Relaxed surfaces of SbInTe3 (P2/m)

Miller indices refer to the conventional cell with roughly a = 7.4 Å, b = 4.3 Å, c = 10.3 Å, beta = 103.8°. A slab's termination, or an adsorbate's site, needn't be the most stable one. Unless it was free, the lattice is the bulk crystal's, which may come from another functional.

A (001) slab (4 In, 4 Sb and 12 Te atoms), relaxed in r2SCAN+rVV10:
20
Lattice="4.232 0 0 0 7.3664 0 0 0 31.8557" pbc="T T F"
Te 0 2.426 7.245
Te 2.116 6.171 7.177
Sb 0 4.892 8.795
In 2.116 1.238 8.853
Te 0 0.004 10.801
Te 2.116 3.685 10.799
In 2.116 6.133 12.734
Sb 0 2.472 12.796
Te 2.116 1.201 14.426
Te 0 4.943 14.356
Te 2.116 3.75 17.43
Te 0 0.008 17.5
Sb 0 2.479 19.06
In 2.116 6.183 19.122
Te 2.116 1.266 21.057
Te 0 4.947 21.055
In 2.116 3.713 23.003
Sb 0 0.059 23.061
Te 0 2.524 24.611
Te 2.116 6.146 24.678
